Relaxed point defects in KEuMo2O8 (P-1)

Each is one defect in a periodic cell, named by the atoms that it adds and removes. Nearby atoms may have rearranged, and its site needn't be the most stable one. Unless it was free, the lattice is the bulk crystal's, which may come from another functional.

One interstitial He atom (Eu2HeK2Mo4O16, net moment 12 μB), relaxed in r2SCAN with the lattice free:
25
Lattice="5.2936 -0.0007 -0.0205 2.6317 6.3897 -0.064 -2.8432 1.7398 10.3996" pbc="T T T"
K 1.324 1.387 0.586
O 2.966 3.453 1.012
O 4.746 5.486 1.703
O 2.013 6.163 1.883
Mo 3.995 4.024 2.273
O 5.322 2.849 2.555
O 2.784 1.491 3.164
Mo 6.53 6.535 3.354
O 3.045 4.273 3.845
O 5.725 5.147 4.25
Eu 1.294 2.806 4.531
O 2.585 7.093 4.462
Eu 3.868 5.425 5.816
O 2.557 1.12 5.859
O -0.56 3.084 6.079
O 2.109 3.956 6.483
Mo -1.384 1.7 6.949
O 2.379 6.766 7.187
O -0.116 5.363 7.798
Mo 1.195 4.168 8.09
O 3.114 2.15 8.383
O 0.418 2.741 8.715
O 2.263 4.742 9.315
K 3.866 6.832 9.752
He 1.209 6.877 9.805

One O vacancy (Eu6K6Mo12O47, net moment 38 μB), relaxed in r2SCAN:
71
Lattice="7.9612 6.3918 -0.0231 7.975 -6.3825 0.0056 21.4395 -8.1848 -10.247" pbc="T T T"
K 28.124 -6.931 -9.585
K 33.265 -6.859 -9.547
K 22.703 -6.83 -9.521
O 24.284 -4.786 -9.258
O 26.913 -11.26 -9.2
O 29.614 -4.815 -9.19
O 28.798 -9.279 -8.688
O 23.51 -9.186 -8.669
O 26.176 -2.804 -8.737
O 26.1 -8.395 -8.426
O 23.416 -2.065 -8.363
O 20.815 -8.389 -8.225
Mo 25.392 -4.202 -8.065
Mo 22.759 -10.603 -7.987
Mo 20.04 -4.285 -8.014
O 24.051 -11.792 -7.667
O 21.329 -5.482 -7.656
O 26.69 -5.387 -7.746
O 24.163 -6.775 -7.115
O 21.51 -0.404 -7.107
O 18.862 -6.772 -6.954
Mo 25.353 -8.057 -6.914
Mo 22.696 -1.678 -6.846
Mo 20.071 -8.028 -6.716
O 24.504 -3.922 -6.467
O 21.858 -10.315 -6.399
O 19.145 -3.914 -6.45
O 16.569 -3.072 -6.058
O 21.874 -3.069 -6.014
O 19.236 -9.434 -5.935
Eu 22.725 -5.396 -5.764
O 18.674 -1.103 -5.801
Eu 20.041 0.974 -5.785
O 16.073 -7.508 -5.732
Eu 17.373 -5.392 -5.684
O 21.362 -7.497 -5.541
Eu 17.287 -9.199 -4.45
Eu 14.831 -2.8 -4.501
Eu 19.962 -2.744 -4.479
O 21.334 -0.688 -4.379
O 15.966 -0.674 -4.327
O 18.784 -7.105 -4.168
O 20.765 -5.084 -4.177
O 18.195 1.24 -4.186
O 15.51 -5.146 -4.086
O 18.163 -4.202 -3.687
O 15.54 2.124 -3.74
O 12.893 -4.248 -3.624
Mo 14.702 -6.559 -3.251
Mo 17.382 -0.123 -3.342
Mo 12.091 -0.001 -3.183
O 18.583 -1.377 -3.055
O 7.88 -1.495 -3.005
O 13.097 -1.609 -2.746
O 15.918 -2.8 -2.385
O 13.275 3.483 -2.443
Mo 12.3 -3.243 -2.292
O 10.566 -3.065 -2.283
Mo 14.584 2.317 -2.195
Mo 17.254 -3.969 -2.096
O 5.947 0.148 -1.759
O 11.239 0.434 -1.773
O 16.868 0.355 -1.764
O 13.835 0.752 -1.797
O 8.552 0.962 -1.475
O 7.615 -3.567 -0.862
O 10.337 3.035 -0.889
O 12.905 -3.728 -0.775
K 4.026 -1.36 -0.519
K 9.163 -1.4 -0.47
K 14.83 -1.272 -0.391

One Mo vacancy (Eu6K6Mo11O48, net moment 38 μB), relaxed in r2SCAN:
71
Lattice="7.9612 6.3918 -0.0231 7.975 -6.3825 0.0056 21.4395 -8.1848 -10.247" pbc="T T T"
K 22.71 -6.887 -9.692
K 28.045 -6.91 -9.732
K 33.368 -6.857 -9.671
O 24.721 -4.336 -9.351
O 26.961 -11.206 -9.298
O 29.534 -4.85 -9.259
O 25.617 -3.538 -9.269
O 28.811 -9.192 -8.769
O 23.408 -9.224 -8.716
O 26.048 -8.405 -8.455
O 20.464 -8.525 -8.422
O 31.427 -8.364 -8.417
Mo 22.691 -10.657 -8.053
Mo 20.081 -4.224 -8.113
O 21.395 -5.41 -7.807
O 24.011 -11.825 -7.717
O 24.093 -6.799 -7.257
O 18.816 -6.738 -7.119
O 29.444 -6.729 -7.137
Mo 25.291 -8.05 -6.948
O 25.847 -4.869 -6.887
Mo 22.715 -1.588 -6.919
Mo 20.015 -8.001 -6.841
O 21.8 -10.304 -6.477
O 19.203 -3.907 -6.52
O 24.868 -4.202 -6.424
O 16.55 -3.073 -6.074
O 22.001 -3.062 -6.129
O 19.245 -9.338 -5.925
O 21.462 -7.48 -5.883
O 18.661 -1.017 -5.926
O 16.122 -7.53 -5.795
Eu 17.403 -5.371 -5.76
Eu 22.684 -5.434 -5.809
Eu 20.046 1.052 -5.687
Eu 14.689 -2.774 -4.506
Eu 20.03 -2.769 -4.545
O 16.041 -0.662 -4.514
O 21.362 -0.67 -4.461
O 18.728 -7.022 -4.391
Eu 17.411 -9.111 -4.323
O 15.527 -5.106 -4.221
O 20.87 -5.095 -4.234
O 18.227 1.282 -4.091
O 18.27 -4.24 -3.775
O 15.58 2.159 -3.838
O 12.914 -4.25 -3.738
Mo 17.375 -0.16 -3.391
Mo 14.721 -6.487 -3.342
Mo 12.086 -0.075 -3.311
O 18.571 -1.437 -3.167
O 7.906 -1.405 -3.069
O 13.218 -1.411 -3.131
O 16.045 -2.746 -2.576
O 13.336 3.579 -2.554
O 10.72 -2.779 -2.373
Mo 14.643 2.399 -2.262
Mo 17.326 -3.945 -2.216
Mo 12.035 -3.974 -2.127
O 13.939 -6.117 -1.853
O 16.655 0.201 -1.873
O 11.307 0.259 -1.805
O 13.886 0.945 -1.664
O 8.537 1.021 -1.622
O 11.284 -5.346 -1.385
O 7.755 -3.427 -1.006
O 13.154 -3.366 -0.963
O 10.376 3.006 -0.955
K 14.789 -1.345 -0.687
K 4.034 -1.361 -0.603
K 9.208 -1.246 -0.608
